Relaxed structures: amorphous Zn60Ge20Sn20 oxide

A learned potential made each cell by melting and quenching, and DFT then relaxed it at 0 K.

A cell of the glass, with its volume free (Ge8O57Sn8Zn25), relaxed in r2SCAN+rVV10:
98
Lattice="10.6986 0 0 0 10.6986 0 0 0 10.6986" pbc="T T T"
Sn 6.314 4.158 0.024
Ge 3.38 2.764 0.354
O 1.638 2.911 0.595
O 6.106 6.174 0.626
O 1.33 8.468 0.648
O 10.113 1.175 0.7
Zn 10.319 3.5 0.658
Sn 1.467 6.373 0.988
Zn 8.171 1.649 1.079
Ge 3.052 9.391 1.094
Ge 6.358 9.777 1.263
O 3.782 7.821 1.47
Zn 10.21 8.737 1.567
Zn 1.049 1.542 1.804
O 8.771 3.353 1.803
O 4.735 10.195 1.793
O 4.012 2.358 1.95
O 7.149 8.335 1.853
O 6.25 3.92 2.037
O 2.147 10.655 1.996
O 7.368 0.265 2.137
O 2.667 5.392 2.22
Ge 6.527 6.746 2.251
O 0.098 6.967 2.403
Zn 4.257 4.218 2.555
O 7.94 5.863 2.85
Zn 4.916 1.044 3.073
Ge 7.77 4.056 3.142
Zn 3.283 7.001 3.24
O 9.933 9.629 3.252
O 5.289 6.739 3.512
O 0.822 1.618 3.723
Zn 9.78 6.041 3.692
O 2.323 8.708 3.811
Sn 8.176 10.376 4.01
Sn 1.904 10.671 4.117
O 8.741 1.612 4.207
Zn 0.4 8.279 4.162
O 9.399 4.266 4.282
O 3.827 3.924 4.366
O 3.634 0.781 4.512
O 7.419 8.514 4.524
O 6.231 0.454 4.605
O 6.805 3.756 4.576
Zn 5.583 8.158 4.803
O 2.302 6.439 4.926
Sn 10.291 2.587 5.091
Ge 2.65 4.78 5.332
O 9.985 7.16 5.312
Zn 7.295 2.069 5.554
O 1.216 3.805 5.67
O 1.079 9.712 5.749
Zn 5.221 3.872 5.772
Zn 2.646 8.241 5.906
O 4.454 9.001 6.029
O 8.782 10.134 5.969
Sn 4.725 0.54 6.208
Zn 8.619 4.829 6.299
O 7.415 6.253 6.311
Sn 8.366 8.076 6.291
O 0.302 1.542 6.635
O 5.713 2.248 6.695
O 8.724 2.968 6.652
O 3.753 4.798 6.744
O 2.961 1.041 7.121
Zn 0.311 6.979 7.059
Sn 10.427 10.416 7.137
Zn 1.908 2.617 7.252
O 2.048 7.508 7.605
O 10.037 5.465 7.713
O 9.88 8.512 7.697
O 7.142 8.265 7.916
Zn 5.151 8.665 8.023
O 5.265 10.547 8.005
Zn 6.619 6.234 8.116
Zn 3.112 5.773 8.268
O 1.78 4.101 8.504
Zn 8.228 2.844 8.555
O 9.043 0.412 8.671
O 4.857 6.884 8.651
Zn 2.968 0.286 8.853
Ge 0.158 4.555 8.963
O 7.178 4.627 9.015
O 0.906 10.457 8.993
Zn 8.053 9.268 9.215
Zn 1.871 8.341 9.347
O 9.923 3.149 9.448
Zn 5.75 0.971 9.472
O 3.921 1.581 9.915
Ge 10.17 0.094 10.019
O 2.532 6.475 10.012
O 3.371 9.494 10.033
O 7.044 2.251 10.235
O 6.538 9.997 10.272
O 4.308 4.222 10.586
O 0.069 5.331 10.627
Zn 4.399 6.837 10.556
O 9.419 9.311 10.628

A cell of the glass, with its volume free (Ge8O59Sn9Zn25), relaxed in r2SCAN+rVV10:
101
Lattice="10.8545 0 0 0 10.8545 0 0 0 10.8545" pbc="T T T"
O 7.907 1.972 0.011
Sn 3.465 1.081 0.076
O 1.706 10.739 0.084
O 2.015 7.23 0.269
O 5.141 2.359 0.52
Zn 5.566 9.342 0.455
O 3.937 5.135 0.719
O 10.6 2.331 0.844
O 6.92 5.342 1.126
O 4.054 10.287 1.07
Zn 2.097 9.195 1.212
Sn 8.949 9.451 1.306
O 9.663 5.127 1.356
Zn 5.374 6.424 1.477
O 8.658 7.487 1.557
O 7 9.746 1.638
Zn 4.011 3.483 1.724
O 0.066 8.861 1.736
Zn 8.9 1.821 1.829
Zn 2.571 5.922 1.782
O 2.856 1.925 1.853
Zn 1.002 2.32 2.305
O 9.412 0.131 2.449
O 7.487 3.078 2.356
Zn 10.535 7.065 2.365
O 4.016 6.953 2.73
Sn 8.368 4.974 2.919
O 1.19 5.931 2.993
O 2.371 9.55 3.162
Zn 3.456 0.515 3.25
O 5.451 1.032 3.322
O 4.968 3.772 3.411
Zn 0.255 10.126 3.355
Zn 6.412 10.204 3.41
Ge 6.237 2.552 3.566
O 0.883 1 3.702
O 9.808 3.663 3.707
O 1.544 3.458 4.038
O 9.785 6.171 4.03
Ge 0.335 4.83 4.148
Sn 3.415 8.179 4.155
O 7.082 5.489 4.315
O 5.022 9.281 4.471
Zn 5.203 5.162 4.747
O 10.205 8.969 4.659
O 7.689 10.569 4.905
O 7.214 2.539 5.033
O 3.076 1.258 5.062
Ge 1.436 1.976 5.119
Zn 9.098 2.962 5.433
Zn 0.116 7.365 5.495
Ge 8.725 9.309 5.529
O 4.357 6.78 5.58
O 7.686 7.917 5.646
O 2.039 7.978 5.689
O 0.779 5.346 5.799
Zn 5.849 8.202 5.842
O 10.692 1.924 5.969
Zn 8.088 6.021 6.034
Zn 7.076 1.022 6.217
O 4.96 3.966 6.343
Zn 4.089 2.224 6.399
O 8.983 4.4 6.685
O 2.194 2.679 6.939
O 5.352 0.806 7.028
O 9.843 6.972 7.074
Sn 3.013 6.956 7.151
O 9.201 9.825 7.161
Zn 10.083 0.686 7.273
O 6.632 6.081 7.515
Sn 10.566 5.157 7.594
O 5.208 8.751 7.631
O 8.27 1.426 7.755
Ge 5.509 4.761 7.803
O 1.486 6.044 8.198
Ge 4.993 10.41 8.184
O 4.13 5.777 8.376
Zn 9.425 8.343 8.404
Ge 1.492 2.417 8.52
O 0.624 0.833 8.635
O 0.143 3.558 8.795
O 2.73 8.115 8.779
Zn 6.289 7.523 8.85
O 3.541 0.084 8.981
O 5.806 3.557 9.001
Zn 1.804 9.957 9.059
O 0.264 8.734 9.266
Sn 7.844 0.633 9.467
O 6.188 10.425 9.539
Ge 1.079 7.214 9.574
O 8.042 7.793 9.628
O 10.459 6.112 9.808
O 2.554 2.563 9.88
O 8.306 4.479 9.914
Zn 3.75 6.581 10.146
O 9.258 10.424 10.364
Zn 10.108 3.841 10.593
O 5.372 7.542 10.629
Zn 0.027 0.701 10.665
Sn 6.663 3.565 10.803
Sn 8.596 6.266 10.799

A cell of the glass, with its volume free (Ge9O59Sn8Zn25), relaxed in r2SCAN+rVV10:
101
Lattice="10.7012 0 0 0 10.7012 0 0 0 10.7012" pbc="T T T"
O 2.883 1.209 0.187
O 3.711 8.242 0.24
O 7.884 1.167 0.359
Sn 9.764 6.477 0.471
O 0.9 7.259 0.584
O 5.41 0.396 0.706
Zn 4.96 6.993 0.782
Ge 6.349 1.91 0.865
O 8.823 3.386 1.093
O 3.097 3.545 1.235
Zn 1.058 9.168 1.289
Sn 9.635 0.807 1.457
Zn 1.531 4.832 1.533
O 9.597 9.474 1.481
O 0.923 0.45 1.733
Ge 2.127 1.887 1.729
O 8.29 7.138 1.734
O 5.471 5.646 1.925
O 0.8 3.053 2.164
O 10.327 5.594 2.393
Zn 5.735 10.32 2.416
O 6.153 2.228 2.574
Zn 4.143 4.468 2.557
Ge 8.285 8.791 2.566
O 6.417 8.414 2.834
O 7.729 10.522 2.834
Sn 9.678 3.754 2.901
Zn 6.964 6.228 2.929
O 2.167 8.816 3.028
O 3.158 1.509 3.081
O 2.484 5.614 3.128
O 9.307 1.795 3.224
O 7.806 4.415 3.567
Ge 2.511 7.306 3.812
Ge 6.498 3.273 3.952
O 9.207 8.241 4.042
O 4.701 10.167 4.024
Zn 10.19 6.545 4.05
O 5.035 4.166 4.326
Sn 2.807 0.066 4.406
Zn 8.039 0.784 4.46
O 4.102 7.239 4.546
O 0.864 0.34 4.561
O 10.687 3.803 4.711
Sn 5.586 8.598 4.835
Zn 10.669 1.919 4.864
Zn 1.626 4.777 4.93
O 1.225 6.801 4.994
O 6.757 6.913 4.971
O 6.838 2.205 5.285
Zn 5.239 5.714 5.411
O 7.299 9.509 5.623
O 9.304 6.024 5.81
O 3.538 1.219 5.947
Sn 8.42 7.834 5.918
O 2.294 9.318 5.893
O 9.286 0.951 5.978
Zn 0.333 10.164 6.182
O 2.405 4.421 6.664
O 4.899 9.113 6.736
Zn 0.805 7.207 6.883
O 10.084 8.634 6.896
Zn 7.774 0.069 6.979
Zn 4.804 0.461 7.137
Zn 2.619 2.409 7.063
Zn 6.283 2.842 7.15
O 4.759 6.214 7.136
Ge 3.234 9.005 7.346
O 0.905 0.834 7.542
Sn 8.97 5.247 7.718
O 7.75 7.098 7.709
Zn 9.802 1.569 7.816
O 7.222 4.347 7.793
Ge 3.774 4.983 7.771
O 6.395 1.048 7.947
O 4.536 3.381 7.968
O 2.335 7.695 8.04
O 0.088 5.939 8.137
O 9.776 3.37 8.455
O 3.416 10.364 8.557
O 8.909 10.663 8.557
Zn 1.239 4.527 8.789
O 2.079 2.738 8.923
Zn 10.064 9.15 8.935
Ge 7.221 7.687 9.309
O 3.039 5.324 9.362
Sn 1.528 0.802 9.464
O 6.327 9.17 9.488
Zn 7.274 0.124 9.565
Zn 6.697 4.632 9.723
O 8.691 5.146 9.936
O 8.909 7.894 9.913
O 6.206 6.471 10.015
Zn 2.36 7.255 9.951
O 0.895 9.688 9.953
Zn 3.724 3.105 10.085
Zn 4.442 9.847 10.219
Ge 9.77 3.488 10.298
O 10.454 1.759 10.417
O 5.752 3.134 10.491
O 0.372 4.69 10.632

A cell of the glass, with its volume free (Ge8O57Sn8Zn25), relaxed in r2SCAN+rVV10:
98
Lattice="10.7753 0 0 0 10.7753 0 0 0 10.7753" pbc="T T T"
O 1.557 0.286 0.049
O 6.251 0.313 0.04
Zn 0.311 1.841 0.135
Zn 8.505 3.893 0.305
O 6.625 3.266 0.432
O 5.63 6.394 0.402
O 1.518 3.275 0.745
O 0.308 6.191 0.699
O 4.026 9.938 0.956
O 9.527 2.495 1.155
O 6.674 8.56 1.153
O 1.522 8.662 1.239
Zn 3.067 2.283 1.317
O 8.191 5.632 1.264
O 2.67 6.052 1.423
Ge 2.3 10.201 1.377
O 4.316 3.777 1.913
Sn 6.008 10.32 1.887
Ge 0.998 7.191 2.045
Zn 6.542 6.745 2.077
O 9.626 10.536 2.115
Sn 6.072 2.841 2.322
Ge 9.084 1.362 2.41
O 2.192 0.82 2.488
O 7.295 1.191 2.451
Ge 3.466 5.131 2.726
O 10.165 7.695 2.677
O 4.81 1.233 2.791
Zn 9.007 6.125 2.866
O 4.755 6.207 3.306
O 6.955 3.996 3.649
Zn 9.91 9.387 3.565
O 1.721 6.896 3.662
O 5.892 9.476 3.681
O 2.434 4.225 3.774
O 3.088 9.384 3.765
O 7.318 6.785 3.928
O 9.486 2.062 3.978
Sn 3.398 0.578 4.129
Zn 4.504 8.11 4.166
O 9.861 5.271 4.34
Zn 0.998 5.227 4.574
Zn 1.648 8.58 4.72
Zn 8.72 3.766 4.8
Sn 6.025 5.468 4.891
Zn 7.156 8.59 4.884
O 0.375 10.296 4.867
Zn 0.271 1.607 5.071
O 2.194 1.73 5.238
O 9.059 8.62 5.303
O 4.704 4.107 5.547
Zn 9.717 6.812 5.509
O 5.22 7.154 5.749
Zn 2.87 3.6 5.841
O 4.124 0.071 5.944
O 6.472 1.57 5.851
O 7.358 4.62 6.253
O 0.751 7.92 6.264
O 9.881 2.817 6.384
O 1.273 4.56 6.358
Zn 8.211 1.812 6.503
Ge 5.753 0.154 6.642
O 6.526 9.384 6.583
Sn 10.367 9.599 6.642
Zn 5.896 3.271 6.796
O 8.944 0.102 7.238
Zn 2.59 0.769 7.201
O 9.713 5.995 7.244
Zn 5.645 7.814 7.502
O 0.643 0.396 7.562
O 3.133 2.58 7.632
Sn 10.65 4.21 7.782
Zn 7.933 5.507 7.985
Zn 0.518 7.064 8.036
O 5.562 0.724 8.288
Ge 9.846 1.259 8.427
O 8.286 2.211 8.5
O 10.636 8.78 8.633
O 3.049 10.114 8.553
O 5.656 3.384 8.715
O 6.428 6.436 8.714
O 1.109 5.486 8.905
O 0.207 2.587 8.957
Ge 3.949 2.958 9.091
Zn 1.246 10.031 9.24
O 5.416 8.717 9.286
O 9.126 4.75 9.418
Zn 6.849 1.838 9.702
Sn 4.563 10.517 9.771
O 3.605 4.515 9.858
O 9.799 0.389 9.971
O 8.272 7.858 9.954
Zn 9.173 9.448 9.961
Zn 5.675 4.858 10.097
O 3.913 1.718 10.343
Ge 6.482 7.669 10.258
Zn 9.336 6.361 10.596
Sn 1.811 5.003 10.679

A cell of the glass, with its volume free (Ge8O59Sn9Zn25), relaxed in r2SCAN+rVV10:
101
Lattice="10.7736 0 0 0 10.7736 0 0 0 10.7736" pbc="T T T"
Zn 10.076 2.391 0.328
Zn 8.251 5.4 0.281
Zn 3.809 8.628 0.278
O 7.712 7.32 0.523
O 3.989 10.714 0.479
O 0.886 1.145 0.725
O 1.999 4.09 0.705
O 5.938 1.994 0.917
O 6.5 4.748 1.046
Zn 7.312 0.498 1.144
O 3.797 6.019 1.209
Sn 5.757 6.678 1.216
O 0.82 7.019 1.304
O 9.667 8.861 1.383
Sn 0.322 5.087 1.528
O 8.951 1.332 1.618
Zn 10.281 0.004 1.737
Zn 1.736 2.432 1.883
O 4.971 8.42 1.861
O 9.238 5.821 2.102
O 10.715 3.244 2.182
Ge 8.625 7.568 2.156
Zn 4.793 0.093 2.258
Zn 5.957 3.206 2.489
O 6.805 10.351 2.792
O 7.026 6.982 2.898
Zn 0.456 8.097 3.044
Zn 3.278 5.492 3.07
O 0.668 10.09 3.058
Zn 9.187 2.574 3.232
O 4.308 3.909 3.25
O 1.386 5.252 3.355
Zn 6.143 8.684 3.467
O 2.317 1.723 3.63
O 3.359 9.844 3.564
O 5.223 1.395 3.701
O 7.45 3.424 3.684
Zn 8.308 5.224 3.752
O 9.387 7.868 3.769
Ge 1.885 0.04 4.04
O 4.274 6.875 4.105
Zn 7.006 0.732 4.385
Ge 3.323 8.292 4.496
O 1.64 7.839 4.556
O 8.983 1.182 4.665
Sn 3.967 2.585 4.702
O 9.766 4.103 4.692
Sn 0.841 4.402 5.108
O 7.423 5.787 5.441
Zn 8.34 7.652 5.38
O 6.538 8.387 5.357
Zn 5.643 6.517 5.523
O 2.736 3.904 5.626
Zn 7.303 3.864 5.683
O 1.526 10.639 5.719
O 5.509 3.119 6.092
O 3.9 8.812 6.056
Ge 9.471 1.662 6.26
Zn 0.905 7.617 6.349
O 6.573 0.454 6.355
O 3.821 1.189 6.375
O 0.395 2.431 6.386
O 1.273 5.739 6.571
O 9.738 7.988 6.772
Zn 5.81 9.412 6.766
Ge 5.445 1.613 7.044
O 8.366 2.849 6.987
O 4.696 5.908 7.127
Sn 2.892 10.183 7.191
O 9.41 0.347 7.397
Sn 2.944 5.083 7.497
O 9.452 5.31 7.52
O 1.528 8.793 7.719
Zn 10.671 9.771 7.797
Ge 1.23 2.224 8.008
Ge 9.105 6.929 8.065
O 7.422 7.482 8.229
O 4.642 10.033 8.216
O 2.507 3.332 8.313
O 1.873 0.654 8.5
Sn 9.062 3.793 8.712
Zn 5.842 6.148 8.673
O 5.531 1.909 8.769
O 10.607 2.487 9.018
Zn 8.639 0.455 9.244
O 7.25 4.754 9.201
O 2.5 5.979 9.278
O 9.979 6.977 9.576
O 10.086 9.9 9.664
Zn 5.227 0.228 9.819
O 8.135 2.331 9.823
O 4.59 4.368 9.776
Zn 7.034 8.519 9.866
O 5.303 7.438 10.111
O 7.089 10.386 10.147
Sn 6.24 3.256 10.192
Zn 2.148 0.187 10.49
O 9.842 4.412 10.628
Ge 3.198 5.065 10.595
Sn 0.18 8.337 10.596
O 2.008 9.029 10.584

A cell of the glass, with its volume free (Ge9O59Sn8Zn25), relaxed in r2SCAN+rVV10:
101
Lattice="10.5974 0 0 0 10.5974 0 0 0 10.5974" pbc="T T T"
O 9.667 2.95 0.242
Zn 8.692 4.768 0.336
O 6.042 6.463 0.346
O 3.315 6.991 0.268
Zn 8.141 9.565 0.491
O 10.295 5.756 0.636
O 9.491 0.305 0.787
Zn 5.043 2.61 0.778
Zn 3.234 5.102 0.751
O 0.857 8.114 1.234
Zn 8.262 1.983 1.3
Zn 0.603 3.396 1.38
O 2.37 10.223 1.351
O 4.761 8.742 1.477
Zn 0.117 9.836 1.779
Zn 5.956 5.335 1.924
Sn 2.863 8.086 1.888
O 4.442 4.119 2.028
O 7.686 4.333 1.964
O 7.301 9.407 2.148
O 4.427 1.308 2.25
O 1.351 1.944 2.381
Zn 0.271 6.442 2.463
Ge 2.759 0.989 2.601
Zn 5.695 10.416 2.581
O 2.249 6.317 2.749
O 7.353 1.329 2.827
O 9.064 6.937 3.067
Zn 7.204 7.813 3.079
O 10.333 4.277 3.205
Sn 8.403 5.154 3.647
Zn 8.399 10.465 3.613
O 6.484 6.157 3.724
O 10.217 9.718 3.653
O 3.459 8.364 3.833
Zn 4.019 3.887 3.875
O 2.503 0.134 4.118
Zn 6.719 2.107 4.414
O 2.248 3.399 4.614
Ge 0.517 3.527 4.622
O 5.255 10.453 4.624
Zn 0.669 0.315 4.731
O 7.764 8.809 4.718
O 0.498 6.593 4.752
Sn 2.452 6.873 4.823
O 7.65 3.758 4.873
Zn 9.601 8.09 4.868
O 10.257 2.029 4.971
O 5.031 2.716 5.081
O 3.905 5.517 5.067
Ge 3.705 9.637 5.267
Zn 5.521 6.568 5.449
O 7.84 0.835 5.631
O 8.811 5.8 5.792
O 5.041 8.377 6.077
O 2.42 8.576 6.108
Sn 6.639 9.723 6.089
O 0.325 4.306 6.21
Zn 2.665 4.351 6.382
Ge 7.684 4.607 6.45
O 0.205 0.122 6.64
O 3.288 0.345 6.559
Ge 0.091 6.08 6.622
Sn 9.329 1.583 6.825
Sn 4.669 1.805 6.776
O 10.13 7.769 6.785
O 6.13 5.288 6.898
O 2.048 6.134 6.85
Zn 0.788 9.063 7.389
O 5.783 0.299 7.507
Zn 1.723 1.202 7.507
O 3.022 2.826 7.474
O 8.357 3.351 7.462
O 7.949 9.14 7.451
Zn 3.142 7.531 7.887
O 5.79 2.873 8.051
O 0.184 2.31 8.154
O 10.524 5.723 8.47
O 8.405 1.145 8.653
O 7.707 6.379 8.675
O 4.826 7.1 8.724
Ge 7.853 8.08 8.769
O 1.594 8.185 8.92
Ge 7.244 2.484 8.97
Zn 0.244 3.96 9.129
Sn 5.935 5.404 9.056
O 1.391 0.307 9.329
Zn 5.696 0.074 9.418
Zn 3.112 3.142 9.364
O 4.051 9.43 9.617
Zn 10.192 1.211 9.801
O 7.331 4.074 9.776
O 9.253 8.378 9.855
O 6.608 8.898 9.884
O 4.526 4.3 9.977
Sn 0.279 7.165 9.958
O 3.828 1.439 10.09
Ge 2.845 10.576 10.197
Ge 4.964 7.88 10.44
O 6.584 1.602 10.491
O 1.77 3.99 10.494
